Relaxed structures: Fm-3m MgO(100) on P63mc CdSe(10-10)

10 cells of MgO(100) on 3 of CdSe(10-10), with [001] along [1-210]; the film is strained by +3.4% and +1.1% in the plane and −1.0% along its normal. The learned potential PET-MAD placed the film on the substrate, for up to three pairs of terminations. DFT then relaxed up to 6 Å on each side of the interface, with the rest of the substrate held and the rest of the film rigid, and the same atoms of each slab alone.

The interface (36 Cd, 90 Mg, 90 O and 36 Se atoms), relaxed in r2SCAN+rVV10:
252
Lattice="4.3285 0 0 0 21.146 0 0 0 53.76" pbc="T T F"
Se 2.163 4.154 7.109
Se 2.163 11.203 7.109
Se 2.163 18.252 7.109
Cd 2.167 6.535 7.946
Cd 2.167 13.584 7.946
Cd 2.167 20.633 7.946
Cd 0 3.524 8.458
Cd 0 10.572 8.458
Cd 0 17.621 8.458
Se 0.001 0.805 8.577
Se 0.001 7.853 8.577
Se 0.001 14.902 8.577
Se 4.328 4.354 11.011
Se 4.328 11.402 11.011
Se 4.328 18.451 11.011
Cd 0.001 7.003 11.097
Cd 0.001 14.052 11.097
Cd 0.001 21.1 11.097
Se 2.164 0.87 12.289
Cd 2.164 3.523 12.289
Se 2.164 7.919 12.289
Cd 2.164 10.571 12.289
Se 2.164 14.967 12.289
Cd 2.164 17.62 12.289
Cd 2.164 -0.002 14.788
Se 2.164 4.394 14.788
Cd 2.164 7.047 14.788
Se 2.164 11.443 14.788
Cd 2.164 14.096 14.788
Se 2.164 18.492 14.788
Se 0 0.87 16.038
Cd 0 3.523 16.038
Se 0 7.919 16.038
Cd 0 10.571 16.038
Se 0 14.967 16.038
Cd 0 17.62 16.038
Cd 0 -0.002 18.537
Se 0 4.394 18.537
Cd 0 7.047 18.537
Se 0 11.443 18.537
Cd 0 14.096 18.537
Se 0 18.492 18.537
Se 2.164 0.87 19.786
Cd 2.164 3.523 19.786
Se 2.164 7.919 19.786
Cd 2.164 10.571 19.786
Se 2.164 14.967 19.786
Cd 2.164 17.62 19.786
Cd 2.164 -0.002 22.285
Se 2.164 4.394 22.285
Cd 2.164 7.047 22.285
Se 2.164 11.443 22.285
Cd 2.164 14.096 22.285
Se 2.164 18.492 22.285
Se 0 0.841 23.499
Se 0 7.928 23.455
Cd 0 10.565 23.489
Se 0 15.024 23.453
Cd 0 3.492 23.574
Cd 0 17.704 23.61
Cd 0.001 6.889 25.881
Cd 0 14.063 25.888
Cd 4.328 0.122 26.046
Se 0.002 11.362 26.029
Se 4.325 4.27 26.133
Se 4.328 18.459 26.183
Cd 2.167 10.038 26.579
Cd 2.163 17.15 26.974
Se 2.165 7.589 27.167
Se 2.164 14.607 27.204
Se 2.163 0.833 27.259
Cd 2.161 3.454 27.423
O 2.158 3.792 29.728
Mg 2.158 1.541 30.004
O 4.322 1.665 30.041
Mg 4.322 3.78 30.028
O 4.322 5.898 30.021
Mg 2.157 5.988 30.021
O 4.321 10.118 30.042
O 2.157 12.205 30.035
Mg 2.158 14.334 29.988
O 2.157 16.53 29.978
Mg 4.321 8.033 30.09
Mg 2.157 10.119 30.132
Mg 4.322 12.237 30.062
O 4.322 14.357 30.052
Mg 4.322 16.466 30.075
Mg 2.157 18.603 30.134
O 4.321 18.578 30.053
O 2.157 20.64 30.144
Mg 4.322 20.667 30.085
O 2.157 8.04 30.159
O 2.158 1.699 32.103
Mg 4.322 1.657 32.107
Mg 2.158 3.772 32.141
O 4.322 3.779 32.08
O 2.157 5.846 32.105
Mg 4.322 5.896 32.11
Mg 4.321 10.129 32.148
Mg 2.157 12.25 32.126
O 4.322 12.235 32.137
Mg 4.322 14.349 32.113
O 2.157 14.362 32.114
Mg 2.157 16.456 32.129
O 4.322 16.467 32.132
Mg 4.322 18.573 32.15
Mg 2.157 8.013 32.166
O 4.321 8 32.163
O 2.157 10.133 32.171
O 2.157 18.562 32.173
Mg 2.157 20.686 32.162
O 4.322 20.697 32.16
Mg 2.157 1.664 34.207
O 4.322 1.675 34.199
O 2.157 3.774 34.2
Mg 4.322 3.776 34.208
Mg 2.157 5.886 34.208
O 4.322 5.876 34.2
O 2.157 7.992 34.218
Mg 4.322 8.005 34.218
Mg 2.157 10.132 34.221
O 4.322 10.12 34.22
O 2.157 12.243 34.212
Mg 4.322 12.242 34.211
Mg 2.157 14.351 34.206
O 4.322 14.351 34.205
O 2.157 16.459 34.212
Mg 4.322 16.457 34.212
Mg 2.157 18.568 34.222
O 4.322 18.578 34.22
O 2.157 20.705 34.217
Mg 4.322 20.694 34.218
O 2.157 1.662 36.287
Mg 4.322 1.662 36.287
Mg 2.157 3.776 36.287
O 4.322 3.776 36.287
O 2.157 5.891 36.287
Mg 4.322 5.891 36.287
Mg 2.157 8.005 36.287
O 4.322 8.005 36.287
O 2.157 10.12 36.287
Mg 4.322 10.12 36.287
Mg 2.157 12.235 36.287
O 4.322 12.235 36.287
O 2.157 14.349 36.287
Mg 4.322 14.349 36.287
Mg 2.157 16.464 36.287
O 4.322 16.464 36.287
O 2.157 18.578 36.287
Mg 4.322 18.578 36.287
Mg 2.157 20.693 36.287
O 4.322 20.693 36.287
Mg 2.157 1.662 38.359
O 4.322 1.662 38.359
O 2.157 3.776 38.359
Mg 4.322 3.776 38.359
Mg 2.157 5.891 38.359
O 4.322 5.891 38.359
O 2.157 8.005 38.359
Mg 4.322 8.005 38.359
Mg 2.157 10.12 38.359
O 4.322 10.12 38.359
O 2.157 12.235 38.359
Mg 4.322 12.235 38.359
Mg 2.157 14.349 38.359
O 4.322 14.349 38.359
O 2.157 16.464 38.359
Mg 4.322 16.464 38.359
Mg 2.157 18.578 38.359
O 4.322 18.578 38.359
O 2.157 20.693 38.359
Mg 4.322 20.693 38.359
O 2.157 1.662 40.431
Mg 4.322 1.662 40.431
Mg 2.157 3.776 40.431
O 4.322 3.776 40.431
O 2.157 5.891 40.431
Mg 4.322 5.891 40.431
Mg 2.157 8.005 40.431
O 4.322 8.005 40.431
O 2.157 10.12 40.431
Mg 4.322 10.12 40.431
Mg 2.157 12.235 40.431
O 4.322 12.235 40.431
O 2.157 14.349 40.431
Mg 4.322 14.349 40.431
Mg 2.157 16.464 40.431
O 4.322 16.464 40.431
O 2.157 18.578 40.431
Mg 4.322 18.578 40.431
Mg 2.157 20.693 40.431
O 4.322 20.693 40.431
Mg 2.154 1.66 42.506
O 4.32 1.66 42.491
O 2.156 3.775 42.491
Mg 4.319 3.775 42.506
Mg 2.154 5.889 42.506
O 4.32 5.889 42.491
O 2.156 8.004 42.491
Mg 4.319 8.004 42.506
Mg 2.154 10.118 42.506
O 4.32 10.118 42.491
O 2.156 12.233 42.491
Mg 4.319 12.233 42.506
Mg 2.154 14.348 42.506
O 4.32 14.348 42.491
O 2.156 16.462 42.491
Mg 4.319 16.462 42.506
Mg 2.154 18.577 42.506
O 4.32 18.577 42.491
O 2.156 20.692 42.491
Mg 4.319 20.692 42.506
O 2.155 1.66 44.56
Mg 4.322 1.659 44.579
Mg 2.158 3.774 44.579
O 4.319 3.774 44.56
O 2.155 5.889 44.56
Mg 4.322 5.889 44.579
Mg 2.158 8.003 44.579
O 4.319 8.003 44.56
O 2.155 10.118 44.56
Mg 4.322 10.118 44.579
Mg 2.158 12.233 44.579
O 4.319 12.233 44.56
O 2.155 14.347 44.56
Mg 4.322 14.347 44.579
Mg 2.158 16.462 44.579
O 4.319 16.462 44.56
O 2.155 18.576 44.56
Mg 4.322 18.576 44.579
Mg 2.158 20.691 44.579
O 4.319 20.691 44.56
Mg 2.158 1.658 46.642
Mg 4.322 3.773 46.642
Mg 2.158 5.888 46.642
Mg 4.322 8.002 46.642
Mg 2.158 10.117 46.642
Mg 4.322 12.231 46.642
Mg 2.158 14.346 46.642
Mg 4.322 16.461 46.642
Mg 2.158 18.575 46.642
Mg 4.322 20.69 46.642
O 4.321 1.659 46.664
O 2.156 3.774 46.664
O 4.321 5.888 46.664
O 2.156 8.003 46.664
O 4.321 10.117 46.664
O 2.156 12.232 46.664
O 4.321 14.347 46.664
O 2.156 16.461 46.664
O 4.321 18.576 46.664
O 2.156 20.69 46.664

The strained slab of Fm-3m MgO(100) alone (90 Mg and 90 O atoms), relaxed in r2SCAN+rVV10:
180
Lattice="4.3285 0 0 0 21.146 0 0 0 30.24" pbc="T T F"
Mg 2.158 1.652 6.842
O 4.322 1.652 6.798
O 2.158 3.767 6.798
Mg 4.322 3.766 6.842
Mg 2.158 5.881 6.842
O 4.322 5.881 6.798
O 2.158 7.996 6.798
Mg 4.322 7.996 6.842
Mg 2.158 10.11 6.842
O 4.322 10.11 6.798
O 2.158 12.225 6.798
Mg 4.322 12.225 6.842
Mg 2.158 14.339 6.842
O 4.322 14.339 6.798
O 2.158 16.454 6.798
Mg 4.322 16.454 6.842
Mg 2.158 18.569 6.842
O 4.322 18.569 6.798
O 2.158 20.683 6.798
Mg 4.322 20.683 6.842
O 2.158 1.652 8.901
Mg 4.322 1.652 8.893
Mg 2.158 3.767 8.893
O 4.322 3.767 8.901
O 2.158 5.881 8.901
Mg 4.322 5.881 8.893
Mg 2.158 7.996 8.893
O 4.322 7.996 8.901
O 2.158 10.11 8.901
Mg 4.322 10.11 8.893
Mg 2.158 12.225 8.893
O 4.322 12.225 8.901
O 2.158 14.339 8.901
Mg 4.322 14.339 8.893
Mg 2.158 16.454 8.893
O 4.322 16.454 8.901
O 2.158 18.569 8.901
Mg 4.322 18.569 8.893
Mg 2.158 20.683 8.893
O 4.322 20.683 8.901
Mg 2.158 1.652 10.974
O 4.322 1.652 10.973
O 2.158 3.767 10.973
Mg 4.322 3.767 10.974
Mg 2.158 5.881 10.974
O 4.322 5.881 10.973
O 2.158 7.996 10.973
Mg 4.322 7.996 10.974
Mg 2.158 10.11 10.974
O 4.322 10.11 10.973
O 2.158 12.225 10.973
Mg 4.322 12.225 10.974
Mg 2.158 14.34 10.974
O 4.322 14.34 10.973
O 2.158 16.454 10.973
Mg 4.322 16.454 10.974
Mg 2.158 18.569 10.974
O 4.322 18.569 10.973
O 2.158 20.683 10.973
Mg 4.322 20.683 10.974
O 2.158 1.652 13.048
Mg 4.322 1.652 13.048
Mg 2.158 3.767 13.048
O 4.322 3.767 13.048
O 2.158 5.881 13.048
Mg 4.322 5.881 13.048
Mg 2.158 7.996 13.048
O 4.322 7.996 13.048
O 2.158 10.111 13.048
Mg 4.322 10.111 13.048
Mg 2.158 12.225 13.048
O 4.322 12.225 13.048
O 2.158 14.34 13.048
Mg 4.322 14.34 13.048
Mg 2.158 16.454 13.048
O 4.322 16.454 13.048
O 2.158 18.569 13.048
Mg 4.322 18.569 13.048
Mg 2.158 20.684 13.048
O 4.322 20.684 13.048
Mg 2.158 1.652 15.12
O 4.322 1.652 15.12
O 2.158 3.767 15.12
Mg 4.322 3.767 15.12
Mg 2.158 5.881 15.12
O 4.322 5.881 15.12
O 2.158 7.996 15.12
Mg 4.322 7.996 15.12
Mg 2.158 10.111 15.12
O 4.322 10.111 15.12
O 2.158 12.225 15.12
Mg 4.322 12.225 15.12
Mg 2.158 14.34 15.12
O 4.322 14.34 15.12
O 2.158 16.454 15.12
Mg 4.322 16.454 15.12
Mg 2.158 18.569 15.12
O 4.322 18.569 15.12
O 2.158 20.684 15.12
Mg 4.322 20.684 15.12
O 2.158 1.652 17.192
Mg 4.322 1.652 17.192
Mg 2.158 3.767 17.192
O 4.322 3.767 17.192
O 2.158 5.881 17.192
Mg 4.322 5.881 17.192
Mg 2.158 7.996 17.192
O 4.322 7.996 17.192
O 2.158 10.111 17.192
Mg 4.322 10.111 17.192
Mg 2.158 12.225 17.192
O 4.322 12.225 17.192
O 2.158 14.34 17.192
Mg 4.322 14.34 17.192
Mg 2.158 16.454 17.192
O 4.322 16.454 17.192
O 2.158 18.569 17.192
Mg 4.322 18.569 17.192
Mg 2.158 20.684 17.192
O 4.322 20.684 17.192
Mg 2.155 1.651 19.267
O 4.321 1.651 19.252
O 2.156 3.765 19.252
Mg 4.319 3.765 19.267
Mg 2.155 5.88 19.267
O 4.321 5.88 19.252
O 2.156 7.994 19.252
Mg 4.319 7.994 19.267
Mg 2.155 10.109 19.267
O 4.321 10.109 19.252
O 2.156 12.224 19.252
Mg 4.319 12.224 19.267
Mg 2.155 14.338 19.267
O 4.321 14.338 19.252
O 2.156 16.453 19.252
Mg 4.319 16.453 19.267
Mg 2.155 18.567 19.267
O 4.321 18.567 19.252
O 2.156 20.682 19.252
Mg 4.319 20.682 19.267
Mg 4.323 1.65 21.34
O 2.155 1.65 21.322
Mg 2.159 3.765 21.34
O 4.32 3.765 21.322
O 2.155 5.879 21.322
Mg 4.323 5.879 21.34
Mg 2.159 7.994 21.34
O 4.32 7.994 21.322
O 2.155 10.108 21.322
Mg 4.323 10.108 21.34
Mg 2.159 12.223 21.34
O 4.32 12.223 21.322
O 2.155 14.338 21.322
Mg 4.323 14.338 21.34
Mg 2.159 16.452 21.34
O 4.32 16.452 21.322
O 2.155 18.567 21.322
Mg 4.323 18.567 21.34
Mg 2.159 20.681 21.34
O 4.32 20.681 21.322
Mg 2.158 1.649 23.403
O 4.321 1.649 23.425
O 2.157 3.764 23.425
Mg 4.322 3.763 23.403
Mg 2.158 5.878 23.403
O 4.321 5.879 23.425
O 2.157 7.993 23.425
Mg 4.322 7.993 23.403
Mg 2.158 10.107 23.403
O 4.321 10.108 23.425
O 2.157 12.222 23.425
Mg 4.322 12.222 23.403
Mg 2.158 14.336 23.403
O 4.321 14.337 23.425
O 2.157 16.452 23.425
Mg 4.322 16.451 23.403
Mg 2.158 18.566 23.403
O 4.321 18.566 23.425
O 2.157 20.681 23.425
Mg 4.322 20.68 23.403
